Relaxed structures from a DFT study of Ga on S's site in free-standing monolayer 2H-WS2

They can include metastable forms and reference structures, such as a clean host or a free molecule. Learned potentials proposed many of the starting structures, and made any amorphous part.

A slab (GaS71W36, charge -1, net moment 2 μB), relaxed in HSE06:
108
Lattice="18.9535 0 0 -9.4768 16.4142 0 0 0 19" pbc="T T F"
S 0.007 1.83 7.798
S 3.196 1.813 7.763
S 6.333 1.82 7.789
S 9.479 1.821 7.797
S 12.626 1.821 7.792
S 15.765 1.812 7.761
S -1.574 4.558 7.784
S 1.587 4.591 7.767
S 4.752 4.567 7.785
S 7.907 4.562 7.796
S 11.061 4.561 7.801
S 14.218 4.56 7.8
S -3.157 7.292 7.806
S -0.001 7.291 7.803
S 3.163 7.308 7.792
S 6.325 7.303 7.797
S 9.484 7.3 7.805
S 12.64 7.298 7.808
S -4.739 10.031 7.812
S -1.583 10.028 7.808
S 1.575 10.03 7.801
S 4.738 10.034 7.8
S 7.901 10.036 7.803
S 11.06 10.036 7.809
S -6.32 12.77 7.806
S -3.162 12.763 7.807
S -0.006 12.761 7.803
S 3.15 12.76 7.796
S 6.313 12.762 7.794
S 9.479 12.772 7.802
S -7.895 15.509 7.783
S -4.738 15.5 7.799
S -1.58 15.496 7.798
S 1.57 15.496 7.795
S 4.721 15.492 7.784
S 7.876 15.488 7.764
W 3.161 0.021 9.344
W 18.91 -0.001 9.315
W 4.753 2.736 9.336
W 14.211 2.725 9.346
W 17.34 2.695 9.314
W 1.632 2.756 9.304
W 0.016 5.457 9.347
W 3.167 5.48 9.338
W 6.326 5.476 9.35
W 4.73 13.674 9.349
W 7.888 13.684 9.348
W 3.15 16.409 9.348
W 6.304 16.41 9.333
W 6.321 0 9.353
W 7.903 2.736 9.353
W 11.056 2.733 9.356
W -3.15 5.462 9.354
W 9.482 5.473 9.359
W 12.639 5.469 9.36
W -4.734 8.204 9.368
W -1.578 8.202 9.363
W 1.581 8.207 9.356
W 4.741 8.211 9.355
W 7.901 8.212 9.36
W 11.06 8.21 9.365
W -6.318 10.949 9.368
W -3.159 10.942 9.368
W -0.002 10.94 9.363
W 3.155 10.941 9.358
W 6.316 10.945 9.358
W 9.477 10.949 9.362
W -7.9 13.693 9.355
W -4.74 13.681 9.362
W -1.582 13.677 9.362
W 1.574 13.675 9.356
W -0.002 16.411 9.356
S 3.16 1.839 10.9
S 6.318 1.826 10.907
S 9.477 1.822 10.913
S 12.636 1.817 10.909
S 15.8 1.801 10.904
S -1.562 4.509 10.897
S 1.594 4.543 10.899
S 14.223 4.548 10.909
S 4.743 4.561 10.896
S 7.899 4.56 10.911
S 11.06 4.556 10.916
S -3.151 7.281 10.921
S 0.006 7.279 10.91
S 3.161 7.291 10.909
S 6.32 7.296 10.912
S 9.478 7.296 10.919
S 12.639 7.291 10.922
S -4.738 10.031 10.925
S -1.578 10.026 10.923
S 1.579 10.026 10.918
S 4.737 10.032 10.915
S 7.897 10.037 10.918
S 11.055 10.037 10.923
S -6.325 12.782 10.921
S -3.161 12.769 10.922
S -0.001 12.765 10.919
S 3.156 12.765 10.913
S 6.313 12.773 10.911
S 9.472 12.783 10.911
S -7.925 15.548 10.896
S -4.746 15.514 10.908
S -1.582 15.503 10.916
S 1.577 15.5 10.912
S 4.733 15.5 10.9
S 7.883 15.527 10.902
Ga 0.058 1.874 11.239

A slab (GaS71W36, charge -1), relaxed in HSE06:
108
Lattice="18.9535 0 0 -9.4768 16.4142 0 0 0 19" pbc="T T F"
S 0.019 1.836 7.462
S 3.204 1.823 7.508
S 15.775 1.828 7.521
S 1.601 4.595 7.51
S 4.705 15.483 7.541
S 7.894 15.487 7.525
S 6.337 1.825 7.564
S 9.482 1.825 7.58
S 12.631 1.827 7.573
S -1.572 4.516 7.56
S 4.764 4.574 7.553
S 7.916 4.567 7.583
S 11.068 4.564 7.595
S 14.225 4.559 7.591
S -3.157 7.276 7.597
S -0.004 7.289 7.57
S 3.169 7.31 7.565
S 6.333 7.308 7.584
S 9.491 7.304 7.602
S 12.644 7.296 7.608
S -4.744 10.028 7.608
S -1.59 10.022 7.593
S 1.572 10.028 7.578
S 4.743 10.035 7.582
S 7.908 10.04 7.596
S 11.06 10.039 7.609
S -6.334 12.779 7.598
S -3.171 12.761 7.593
S -0.014 12.758 7.581
S 3.146 12.755 7.571
S 6.319 12.762 7.575
S 9.481 12.777 7.593
S -7.932 15.532 7.562
S -4.743 15.5 7.568
S -1.585 15.496 7.577
S 1.563 15.495 7.57
W 1.601 2.742 9.007
W 3.151 0.043 9.098
W 6.312 0.003 9.126
W 18.838 0.099 9.065
W 17.394 2.587 9.06
W 4.747 2.744 9.099
W 7.903 2.737 9.135
W 11.061 2.732 9.142
W 14.226 2.72 9.128
W -3.137 5.437 9.139
W 0.031 5.44 9.099
W 3.17 5.472 9.1
W 6.329 5.478 9.131
W -1.574 8.19 9.145
W 1.58 8.199 9.128
W 4.742 8.21 9.136
W -0.005 10.936 9.142
W 3.154 10.938 9.135
W 6.317 10.95 9.144
W -7.916 13.716 9.14
W -4.749 13.691 9.144
W -1.587 13.677 9.141
W 1.571 13.673 9.131
W 4.728 13.675 9.12
W 7.89 13.698 9.131
W -0.006 16.411 9.134
W 3.15 16.407 9.119
W 6.297 16.404 9.081
W 9.487 5.474 9.152
W 12.648 5.464 9.157
W -4.728 8.198 9.164
W 7.904 8.215 9.153
W 11.064 8.212 9.165
W -3.162 10.941 9.156
W -6.321 10.957 9.164
W 9.477 10.959 9.158
S 3.117 1.855 10.642
S -1.519 4.432 10.638
S 1.586 4.502 10.64
S -7.974 15.622 10.638
S 6.305 1.829 10.68
S 9.476 1.819 10.695
S 12.647 1.809 10.688
S 15.836 1.768 10.671
S 14.241 4.534 10.7
S 4.737 4.558 10.667
S 7.898 4.558 10.697
S 11.065 4.55 10.708
S -3.136 7.26 10.707
S 0.011 7.253 10.678
S 3.157 7.279 10.681
S 6.317 7.296 10.698
S 9.48 7.297 10.714
S 12.646 7.288 10.72
S -4.737 10.032 10.718
S -1.576 10.018 10.705
S 1.578 10.018 10.693
S 4.734 10.032 10.696
S 7.894 10.043 10.71
S 11.055 10.044 10.72
S -6.335 12.804 10.708
S -3.168 12.776 10.704
S -0.004 12.764 10.696
S 3.154 12.766 10.686
S 6.311 12.785 10.689
S 9.468 12.803 10.702
S -4.767 15.532 10.678
S -1.591 15.507 10.692
S 1.576 15.498 10.686
S 4.735 15.501 10.665
S 7.87 15.57 10.671
Ga 0.182 1.932 11.538

A slab (GaS71W36, charge -1), relaxed in HSE06:
108
Lattice="18.9535 0 0 -9.4768 16.4142 0 0 0 19" pbc="T T F"
S -0.018 1.834 7.463
S 3.178 1.827 7.523
S 15.753 1.823 7.51
S -1.6 4.596 7.51
S -7.891 15.484 7.523
S -4.704 15.482 7.541
S 6.323 1.826 7.575
S 9.473 1.825 7.582
S 12.619 1.824 7.565
S 1.573 4.515 7.561
S 4.73 4.558 7.592
S 7.886 4.563 7.596
S 11.039 4.566 7.584
S 14.191 4.574 7.553
S -3.168 7.31 7.565
S 0.006 7.29 7.569
S 3.158 7.275 7.597
S 6.311 7.295 7.609
S 9.464 7.303 7.602
S 12.622 7.307 7.584
S -4.741 10.034 7.582
S -1.57 10.028 7.578
S 1.591 10.022 7.593
S 4.746 10.027 7.609
S 7.894 10.037 7.609
S 11.047 10.039 7.596
S -6.317 12.761 7.575
S -3.144 12.755 7.571
S 0.015 12.758 7.582
S 3.173 12.761 7.593
S 6.335 12.777 7.598
S 9.474 12.775 7.592
S -1.562 15.495 7.571
S 1.587 15.496 7.578
S 4.746 15.5 7.57
S 7.933 15.53 7.561
W 17.357 2.746 9.007
W 12.643 0.003 9.127
W 15.806 0.042 9.098
W 0.118 0.094 9.063
W 1.557 2.587 9.063
W 4.728 2.719 9.13
W 7.893 2.731 9.143
W 11.053 2.736 9.136
W 14.209 2.744 9.1
W -0.031 5.441 9.098
W 3.138 5.436 9.139
W 12.626 5.477 9.131
W 15.785 5.473 9.1
W -4.741 8.21 9.136
W -1.578 8.199 9.127
W 1.576 8.19 9.145
W -6.316 10.949 9.143
W -3.152 10.938 9.135
W 0.006 10.936 9.142
W -7.888 13.696 9.13
W -4.726 13.674 9.12
W -1.569 13.673 9.132
W 1.589 13.677 9.142
W 4.751 13.69 9.145
W 7.917 13.714 9.14
W -6.296 16.402 9.081
W -3.149 16.406 9.12
W 0.008 16.411 9.135
W 6.306 5.463 9.158
W 9.468 5.473 9.152
W 4.729 8.197 9.164
W 7.891 8.211 9.165
W 11.051 8.214 9.152
W 3.163 10.94 9.156
W 6.322 10.956 9.164
W 9.478 10.957 9.158
S 15.84 1.856 10.641
S 1.518 4.432 10.638
S -1.584 4.504 10.641
S 7.977 15.619 10.638
S 3.117 1.767 10.671
S 6.307 1.808 10.689
S 9.479 1.819 10.696
S 12.651 1.829 10.68
S 4.713 4.533 10.701
S 7.89 4.55 10.709
S 11.057 4.558 10.698
S 14.218 4.558 10.667
S -3.156 7.279 10.68
S -0.01 7.254 10.678
S 3.137 7.26 10.707
S 6.309 7.287 10.72
S 9.475 7.296 10.714
S 12.638 7.295 10.698
S -4.733 10.032 10.696
S -1.576 10.018 10.693
S 1.577 10.018 10.705
S 4.738 10.031 10.718
S 7.9 10.043 10.72
S 11.061 10.042 10.709
S -6.31 12.784 10.689
S -3.153 12.765 10.686
S 0.005 12.763 10.696
S 3.169 12.775 10.705
S 6.337 12.803 10.707
S 9.487 12.802 10.701
S -4.734 15.5 10.666
S -1.575 15.498 10.686
S 1.593 15.506 10.693
S 4.769 15.532 10.678
S -7.869 15.567 10.671
Ga -0.181 1.928 11.537

A slab (GaS71W36, charge -2, net moment 1 μB), relaxed in r2SCAN+rVV10:
108
Lattice="19.0199 0 0 -9.5099 16.4717 0 0 0 19" pbc="T T F"
S 3.194 1.813 7.816
S 6.348 1.824 7.838
S 9.51 1.826 7.845
S 12.672 1.824 7.837
S 15.828 1.814 7.815
S -1.582 4.604 7.815
S 1.582 4.603 7.816
S 4.756 4.575 7.837
S 7.925 4.573 7.845
S 11.094 4.573 7.844
S 14.264 4.576 7.836
S -3.169 7.331 7.837
S 0 7.332 7.836
S 3.169 7.33 7.838
S 6.338 7.322 7.845
S 9.51 7.32 7.846
S 12.681 7.322 7.844
S -4.752 10.068 7.845
S -1.583 10.072 7.844
S 1.584 10.072 7.844
S 4.752 10.067 7.845
S 7.923 10.066 7.844
S 11.097 10.066 7.844
S -6.331 12.807 7.837
S -3.163 12.81 7.844
S 0 12.811 7.846
S 3.164 12.809 7.843
S 6.331 12.807 7.837
S 9.511 12.81 7.836
S -7.899 15.546 7.816
S 7.899 15.545 7.815
S -4.745 15.551 7.836
S -1.58 15.552 7.844
S 1.581 15.552 7.844
S 4.746 15.551 7.835
S 0.001 1.83 7.862
W 4.759 2.736 9.39
W 7.925 2.741 9.406
W 11.095 2.741 9.405
W 14.262 2.737 9.389
W 1.617 2.762 9.367
W 17.405 2.764 9.366
W -3.164 5.498 9.389
W -0.001 5.497 9.39
W 3.164 5.497 9.39
W 6.338 5.489 9.402
W 9.51 5.489 9.407
W 12.682 5.489 9.401
W -4.752 8.238 9.405
W -1.583 8.243 9.402
W 1.584 8.243 9.402
W 4.752 8.238 9.406
W 7.924 8.236 9.407
W 11.096 8.236 9.406
W -6.336 10.983 9.406
W -3.167 10.983 9.408
W 0 10.984 9.409
W 3.167 10.983 9.408
W 6.337 10.982 9.405
W 9.51 10.983 9.401
W -7.915 13.728 9.389
W -4.748 13.724 9.402
W -1.582 13.725 9.409
W 1.583 13.725 9.409
W 4.749 13.724 9.401
W 7.916 13.728 9.389
W 9.508 16.436 9.367
W -6.334 16.469 9.391
W -3.164 16.467 9.403
W 0 16.468 9.408
W 3.165 16.467 9.401
W 6.336 16.468 9.389
S 3.15 1.831 10.954
S 6.334 1.826 10.964
S 9.511 1.828 10.969
S 12.687 1.827 10.963
S 15.871 1.831 10.951
S -1.576 4.558 10.953
S 1.575 4.557 10.952
S 4.745 4.569 10.952
S 7.922 4.574 10.966
S 11.099 4.574 10.966
S 14.275 4.57 10.951
S -3.164 7.317 10.963
S 0 7.318 10.959
S 3.164 7.317 10.964
S 6.337 7.318 10.966
S 9.51 7.321 10.968
S 12.683 7.318 10.966
S -4.753 10.067 10.969
S -1.584 10.066 10.97
S 1.584 10.066 10.971
S 4.754 10.067 10.969
S 7.926 10.07 10.966
S 11.095 10.07 10.966
S -6.34 12.818 10.964
S -3.169 12.812 10.971
S 0.001 12.811 10.973
S 3.17 12.812 10.97
S 6.34 12.818 10.963
S 9.511 12.823 10.951
S -7.936 15.574 10.952
S -4.757 15.558 10.96
S -1.585 15.555 10.971
S 1.586 15.555 10.97
S 4.758 15.558 10.958
S 7.936 15.573 10.953
Ga 0.001 1.829 11.185

A slab (GaS71W36, charge -2, net moment 1 μB), relaxed in r2SCAN+rVV10:
108
Lattice="19.0199 0 0 -9.5099 16.4717 0 0 0 19" pbc="T T F"
S 0.006 1.836 7.591
S 3.203 1.824 7.609
S 15.826 1.82 7.616
S -1.58 4.565 7.632
S 1.594 4.593 7.614
S 4.767 4.582 7.647
S 4.737 15.545 7.643
S -7.932 15.571 7.639
S 7.914 15.553 7.626
S 6.354 1.827 7.652
S 9.512 1.828 7.664
S 12.672 1.826 7.656
S 7.934 4.577 7.666
S 11.099 4.576 7.67
S 14.268 4.575 7.66
S -3.167 7.316 7.665
S 0 7.316 7.655
S 3.174 7.329 7.654
S 6.346 7.328 7.668
S 9.516 7.326 7.676
S 12.684 7.323 7.676
S -4.756 10.066 7.676
S -1.587 10.063 7.669
S 1.582 10.065 7.664
S 4.756 10.069 7.668
S 7.928 10.074 7.674
S 11.097 10.073 7.678
S -6.343 12.818 7.668
S -3.171 12.807 7.668
S -0.004 12.805 7.666
S 3.162 12.804 7.662
S 6.338 12.812 7.661
S 9.511 12.821 7.667
S -1.583 15.55 7.661
S 1.576 15.549 7.66
S -4.751 15.553 7.652
W 1.601 2.733 9.134
W 3.17 0.027 9.195
W 15.839 0.001 9.191
W 18.977 0.061 9.173
W 4.76 2.742 9.197
W 7.928 2.743 9.224
W 11.097 2.74 9.227
W 14.268 2.733 9.208
W 17.438 2.677 9.157
W -3.156 5.475 9.211
W 0.015 5.464 9.196
W 3.169 5.489 9.197
W 6.343 5.492 9.22
W 9.515 5.491 9.232
W 12.687 5.486 9.229
W -4.747 8.233 9.235
W -1.58 8.228 9.224
W 1.584 8.232 9.219
W 4.754 8.237 9.227
W 7.927 8.241 9.234
W 11.099 8.24 9.238
W -6.338 10.991 9.237
W -3.168 10.98 9.234
W -0.001 10.977 9.23
W 3.166 10.979 9.228
W 6.338 10.988 9.231
W 9.511 10.994 9.234
W -4.755 13.732 9.225
W -1.586 13.724 9.228
W 1.58 13.722 9.226
W 4.747 13.725 9.218
W 7.92 13.743 9.215
W -7.929 13.751 9.217
W -3.169 16.469 9.216
W -0.002 16.467 9.225
W 3.164 16.465 9.215
S -1.553 4.494 10.746
S 1.578 4.514 10.746
S 3.13 1.845 10.753
S 6.329 1.829 10.777
S 9.51 1.826 10.788
S 12.691 1.822 10.78
S 15.889 1.811 10.764
S 4.746 4.568 10.763
S 7.923 4.573 10.787
S 11.102 4.57 10.791
S 14.285 4.559 10.775
S -3.154 7.298 10.787
S 0.005 7.288 10.771
S 3.163 7.305 10.779
S 6.337 7.319 10.789
S 9.512 7.322 10.796
S 12.688 7.316 10.796
S -4.752 10.067 10.797
S -1.582 10.056 10.792
S 1.583 10.056 10.789
S 4.752 10.066 10.791
S 7.925 10.076 10.795
S 11.096 10.077 10.798
S -6.348 12.837 10.789
S -3.173 12.815 10.792
S -0.002 12.808 10.791
S 3.168 12.811 10.787
S 6.34 12.829 10.784
S 9.508 12.843 10.782
S -7.964 15.631 10.751
S -4.771 15.573 10.771
S -1.59 15.557 10.787
S 1.584 15.554 10.785
S 4.758 15.56 10.77
S 7.929 15.614 10.766
Ga 0.043 1.873 11.409

A slab (GaS71W36, charge -2, net moment 1 μB), relaxed in HSE06:
108
Lattice="18.9535 0 0 -9.4768 16.4142 0 0 0 19" pbc="T T F"
S 3.183 1.806 7.813
S 6.326 1.818 7.834
S 9.477 1.82 7.84
S 12.627 1.818 7.833
S 15.77 1.806 7.813
S -1.577 4.59 7.812
S 1.576 4.589 7.813
S 4.739 4.56 7.833
S 7.898 4.557 7.839
S 11.055 4.557 7.839
S 14.214 4.56 7.832
S -3.158 7.305 7.833
S 0 7.304 7.834
S 3.158 7.305 7.834
S 6.316 7.297 7.839
S 9.477 7.295 7.841
S 12.637 7.297 7.839
S -4.735 10.033 7.84
S -1.578 10.037 7.839
S 1.578 10.037 7.839
S 4.736 10.033 7.84
S 7.895 10.031 7.839
S 11.059 10.031 7.839
S -6.308 12.762 7.834
S -3.153 12.765 7.839
S 0 12.767 7.841
S 3.154 12.765 7.839
S 6.309 12.762 7.833
S 9.477 12.765 7.833
S -7.87 15.49 7.814
S -4.731 15.498 7.834
S -1.575 15.498 7.839
S 1.575 15.498 7.839
S 4.731 15.497 7.834
S 7.871 15.49 7.813
S 0 1.824 7.859
W 4.743 2.727 9.382
W 7.898 2.732 9.396
W 11.056 2.732 9.396
W 14.21 2.727 9.381
W 1.614 2.755 9.358
W 17.34 2.756 9.358
W -3.155 5.48 9.381
W -0.001 5.477 9.383
W 3.154 5.48 9.382
W 6.317 5.471 9.392
W 9.477 5.47 9.397
W 12.637 5.471 9.392
W -4.736 8.209 9.396
W -1.578 8.214 9.394
W 1.579 8.214 9.394
W 4.736 8.209 9.396
W 7.896 8.208 9.397
W 11.058 8.208 9.397
W -6.314 10.944 9.396
W -3.156 10.945 9.399
W 0 10.945 9.399
W 3.156 10.945 9.399
W 6.315 10.944 9.396
W 9.477 10.944 9.392
W -7.887 13.678 9.382
W -4.732 13.676 9.394
W -1.577 13.677 9.4
W 1.578 13.677 9.399
W 4.732 13.675 9.394
W 7.888 13.678 9.382
W -6.313 16.412 9.384
W -3.153 16.41 9.394
W 0 16.41 9.399
W 3.153 16.41 9.394
W 6.314 16.411 9.383
W 9.476 16.375 9.359
S 3.142 1.827 10.942
S 12.641 1.821 10.95
S 15.812 1.826 10.941
S -1.573 4.544 10.941
S 1.573 4.544 10.941
S 4.73 4.555 10.938
S 14.224 4.555 10.938
S 0 7.292 10.946
S 9.477 12.776 10.939
S -7.908 15.516 10.941
S -4.741 15.504 10.947
S 4.741 15.504 10.946
S 7.908 15.516 10.942
S 6.313 1.821 10.951
S 9.477 1.822 10.955
S 7.894 4.558 10.952
S 11.059 4.558 10.952
S -3.154 7.292 10.95
S 3.154 7.292 10.95
S 6.315 7.293 10.952
S 9.477 7.295 10.953
S 12.638 7.293 10.952
S -4.737 10.032 10.955
S -1.578 10.031 10.957
S 1.579 10.031 10.957
S 4.737 10.032 10.955
S 7.898 10.034 10.952
S 11.056 10.034 10.952
S -6.317 12.772 10.951
S -3.158 12.767 10.957
S 0 12.766 10.959
S 3.159 12.767 10.957
S 6.318 12.772 10.95
S -1.579 15.501 10.957
S 1.58 15.501 10.957
Ga 0 1.824 11.188

A slab (GaS71W36, charge -2, net moment 1 μB), relaxed in HSE06:
108
Lattice="18.9535 0 0 -9.4768 16.4142 0 0 0 19" pbc="T T F"
S 0.005 1.83 7.575
S 3.199 1.816 7.59
S 6.334 1.82 7.633
S 9.479 1.822 7.645
S 12.624 1.82 7.636
S 15.761 1.813 7.593
S -1.576 4.553 7.612
S 1.588 4.577 7.598
S 4.751 4.567 7.63
S 7.906 4.563 7.647
S 14.214 4.561 7.64
S -3.158 7.292 7.646
S 0 7.287 7.639
S 3.163 7.302 7.637
S 1.577 10.028 7.647
S -6.321 12.773 7.65
S -3.159 12.761 7.65
S -0.004 12.759 7.648
S 3.152 12.759 7.644
S 6.317 12.769 7.645
S -7.901 15.516 7.619
S -4.732 15.498 7.633
S -1.577 15.494 7.642
S 1.57 15.494 7.64
S 4.719 15.491 7.624
S 7.887 15.503 7.61
S 11.058 4.561 7.651
S 6.324 7.304 7.65
S 9.481 7.302 7.658
S 12.638 7.299 7.657
S -4.74 10.031 7.658
S -1.581 10.026 7.651
S 4.74 10.034 7.651
S 7.901 10.04 7.657
S 11.057 10.039 7.66
S 9.478 12.778 7.651
W 1.605 2.716 9.11
W 17.361 2.67 9.126
W 3.163 0.026 9.172
W 15.778 0.006 9.167
W -0.031 0.059 9.15
W 4.746 2.732 9.175
W 7.901 2.734 9.201
W 11.056 2.732 9.203
W 14.214 2.725 9.183
W 0.012 5.442 9.174
W -3.148 5.457 9.186
W 3.159 5.468 9.176
W 6.322 5.474 9.198
W 9.48 5.473 9.21
W 12.64 5.469 9.206
W -4.732 8.204 9.212
W -1.576 8.198 9.202
W 1.578 8.201 9.197
W 4.737 8.208 9.205
W 7.899 8.214 9.212
W 11.06 8.213 9.216
W -3.157 10.941 9.211
W -0.001 10.937 9.207
W 3.155 10.94 9.206
W -6.317 10.952 9.214
W 6.316 10.951 9.209
W 9.477 10.957 9.213
W -7.9 13.703 9.196
W -4.738 13.683 9.202
W -1.58 13.675 9.205
W 1.575 13.673 9.202
W 4.731 13.678 9.196
W 7.893 13.698 9.194
W -3.156 16.412 9.193
W -0.002 16.409 9.201
W 3.151 16.407 9.192
S 3.126 1.835 10.728
S 6.309 1.822 10.749
S 15.827 1.807 10.737
S -1.554 4.476 10.717
S 1.575 4.495 10.719
S 14.232 4.544 10.747
S 4.731 4.552 10.737
S 0.004 7.26 10.744
S -4.751 15.518 10.744
S 4.74 15.508 10.742
S -7.93 15.577 10.728
S 7.901 15.564 10.737
S 9.477 1.82 10.76
S 12.644 1.816 10.752
S 7.896 4.558 10.76
S 11.062 4.555 10.763
S -3.145 7.272 10.759
S 3.152 7.278 10.752
S 6.316 7.294 10.762
S 9.478 7.298 10.769
S 12.642 7.291 10.768
S -4.736 10.031 10.769
S -1.577 10.02 10.765
S 1.577 10.02 10.762
S 4.736 10.032 10.764
S 7.897 10.043 10.768
S 11.056 10.043 10.771
S -6.325 12.791 10.762
S -3.161 12.769 10.764
S -0.001 12.763 10.763
S 3.157 12.766 10.759
S 6.318 12.786 10.758
S 9.475 12.8 10.756
S -1.584 15.502 10.758
S 1.579 15.499 10.757
Ga 0.029 1.881 11.425

A slab (GaS71W36, charge +1), relaxed in HSE06:
108
Lattice="18.9535 0 0 -9.4768 16.4142 0 0 0 19" pbc="T T F"
S -0.004 1.826 7.22
S 3.158 1.846 7.316
S 15.796 1.848 7.317
S -1.6 4.547 7.317
S 1.595 4.55 7.316
S -7.917 15.492 7.315
S 7.914 15.494 7.316
S 6.315 1.834 7.379
S 9.475 1.831 7.389
S 12.636 1.834 7.378
S 4.743 4.564 7.378
S 7.897 4.564 7.395
S 11.053 4.564 7.395
S 14.207 4.564 7.378
S -3.167 7.29 7.378
S -0.002 7.298 7.359
S 3.164 7.29 7.378
S 6.32 7.296 7.395
S 9.475 7.296 7.401
S 12.631 7.296 7.395
S -4.745 10.028 7.389
S -1.584 10.03 7.378
S 1.581 10.03 7.378
S 4.743 10.029 7.389
S 7.898 10.029 7.395
S 11.053 10.029 7.395
S -6.329 12.764 7.379
S -3.163 12.765 7.378
S -0.001 12.767 7.379
S 3.161 12.765 7.378
S 6.325 12.765 7.378
S 9.476 12.76 7.378
S -4.737 15.501 7.359
S -1.58 15.507 7.378
S 1.578 15.507 7.378
S 4.735 15.503 7.359
W 0.001 0.072 8.816
W -1.521 2.702 8.824
W 1.517 2.699 8.816
W 3.127 0.018 8.88
W 6.307 0.006 8.929
W 9.476 0.003 8.94
W 12.644 0.006 8.929
W 15.825 0.02 8.881
W 4.716 2.739 8.926
W 7.89 2.737 8.948
W 11.061 2.737 8.948
W 14.235 2.739 8.925
W -0.003 5.435 8.881
W 3.148 5.452 8.925
W 15.802 5.453 8.926
W -4.737 8.202 8.948
W -1.581 8.197 8.929
W 1.577 8.197 8.929
W 4.734 8.202 8.948
W -3.162 10.942 8.94
W -0.001 10.94 8.935
W 3.159 10.943 8.94
W 6.32 10.949 8.948
W 12.631 10.948 8.948
W -4.749 13.685 8.929
W -1.584 13.681 8.935
W 1.581 13.681 8.935
W 4.747 13.686 8.929
W 7.909 13.698 8.925
W 11.042 13.696 8.926
W 6.313 5.47 8.951
W 9.475 5.472 8.958
W 12.638 5.47 8.95
W 7.895 8.208 8.958
W 11.055 8.208 8.958
W 9.475 10.948 8.951
S 3.062 1.819 10.436
S 15.887 1.822 10.435
S -1.532 4.48 10.436
S 1.526 4.478 10.434
S -7.942 15.589 10.436
S 7.942 15.589 10.434
S 6.292 1.823 10.492
S 9.476 1.822 10.503
S 12.66 1.823 10.492
S 14.231 4.55 10.495
S 4.719 4.551 10.495
S 7.89 4.556 10.512
S 11.061 4.556 10.511
S -3.146 7.275 10.492
S -0.002 7.255 10.467
S 3.143 7.275 10.492
S 6.31 7.294 10.512
S 9.475 7.296 10.517
S 12.641 7.293 10.511
S -4.738 10.032 10.503
S -1.579 10.021 10.492
S 1.576 10.021 10.492
S 4.735 10.033 10.503
S 7.895 10.039 10.512
S 11.056 10.039 10.512
S -6.33 12.789 10.492
S -3.168 12.774 10.492
S -0.001 12.767 10.492
S 3.166 12.775 10.492
S 6.328 12.791 10.492
S 9.474 12.788 10.495
S -4.775 15.523 10.466
S -1.591 15.506 10.492
S 1.588 15.507 10.492
S 4.773 15.525 10.466
Ga 0.252 1.679 11.78

A slab (GaS71W36, net moment 1 μB), relaxed in HSE06:
108
Lattice="18.9535 0 0 -9.4768 16.4142 0 0 0 19" pbc="T T F"
S -0.013 1.818 7.361
S 15.788 1.833 7.439
S -1.598 4.586 7.42
S -7.885 15.474 7.422
S 7.906 15.495 7.443
S 3.145 1.842 7.455
S 6.311 1.833 7.506
S 9.474 1.83 7.515
S 12.635 1.83 7.5
S 1.588 4.536 7.457
S 4.734 4.557 7.511
S 7.891 4.56 7.522
S 11.049 4.561 7.514
S 14.204 4.565 7.488
S -3.166 7.305 7.487
S 0.005 7.308 7.477
S 3.163 7.283 7.508
S 6.315 7.29 7.523
S 9.47 7.292 7.521
S 12.629 7.297 7.507
S -4.739 10.031 7.5
S -1.575 10.037 7.494
S 1.589 10.033 7.504
S 4.743 10.026 7.517
S 7.895 10.025 7.516
S 11.054 10.026 7.508
S -6.314 12.756 7.488
S -3.151 12.766 7.494
S 0.009 12.771 7.503
S 3.167 12.768 7.507
S 6.325 12.764 7.502
S 9.476 12.755 7.491
S -4.723 15.498 7.475
S -1.572 15.507 7.502
S 1.585 15.507 7.506
S 4.745 15.505 7.492
W 0.056 0.035 8.934
W -1.531 2.765 8.931
W 3.141 -0.001 9.003
W 15.831 0.022 9.013
W 1.493 2.679 8.97
W 14.234 2.742 9.037
W -3.154 5.47 9.031
W -0.01 5.453 9.004
W -1.579 8.205 9.043
W -7.896 13.685 9.033
W -4.738 13.679 9.043
W 7.914 13.694 9.04
W 6.313 0.001 9.052
W 9.481 0.002 9.066
W 12.65 0.007 9.056
W 4.71 2.731 9.056
W 7.888 2.734 9.074
W 11.061 2.737 9.069
W 3.141 5.447 9.057
W 6.307 5.465 9.079
W 9.473 5.469 9.079
W 12.637 5.472 9.063
W -4.737 8.207 9.058
W 1.579 8.201 9.054
W 4.733 8.2 9.076
W 7.894 8.205 9.08
W 11.055 8.207 9.071
W -6.317 10.944 9.058
W -3.156 10.944 9.054
W 0.004 10.943 9.058
W 3.164 10.944 9.068
W 6.322 10.947 9.072
W 9.478 10.944 9.065
W -1.576 13.681 9.057
W 1.588 13.683 9.063
W 4.752 13.687 9.057
S 3.061 1.801 10.567
S 6.291 1.817 10.618
S 9.478 1.823 10.627
S 12.665 1.829 10.612
S 15.893 1.846 10.552
S -1.547 4.519 10.563
S 1.512 4.479 10.566
S 4.712 4.543 10.624
S 7.89 4.554 10.636
S 11.063 4.558 10.629
S 14.234 4.557 10.602
S -3.149 7.284 10.602
S -0.004 7.267 10.588
S 3.139 7.273 10.619
S 6.309 7.291 10.637
S 9.477 7.295 10.635
S 12.643 7.295 10.623
S -4.734 10.033 10.615
S -1.577 10.024 10.609
S 1.578 10.024 10.617
S 4.738 10.032 10.629
S 7.9 10.038 10.63
S 11.06 10.037 10.624
S -6.321 12.781 10.603
S -3.162 12.771 10.609
S 0.003 12.768 10.616
S 3.171 12.776 10.62
S 6.338 12.791 10.615
S 9.485 12.785 10.605
S -4.763 15.512 10.587
S -1.585 15.504 10.615
S 1.594 15.508 10.619
S 4.78 15.527 10.595
S -7.912 15.553 10.564
S 7.968 15.581 10.552
Ga -0.114 1.77 11.639
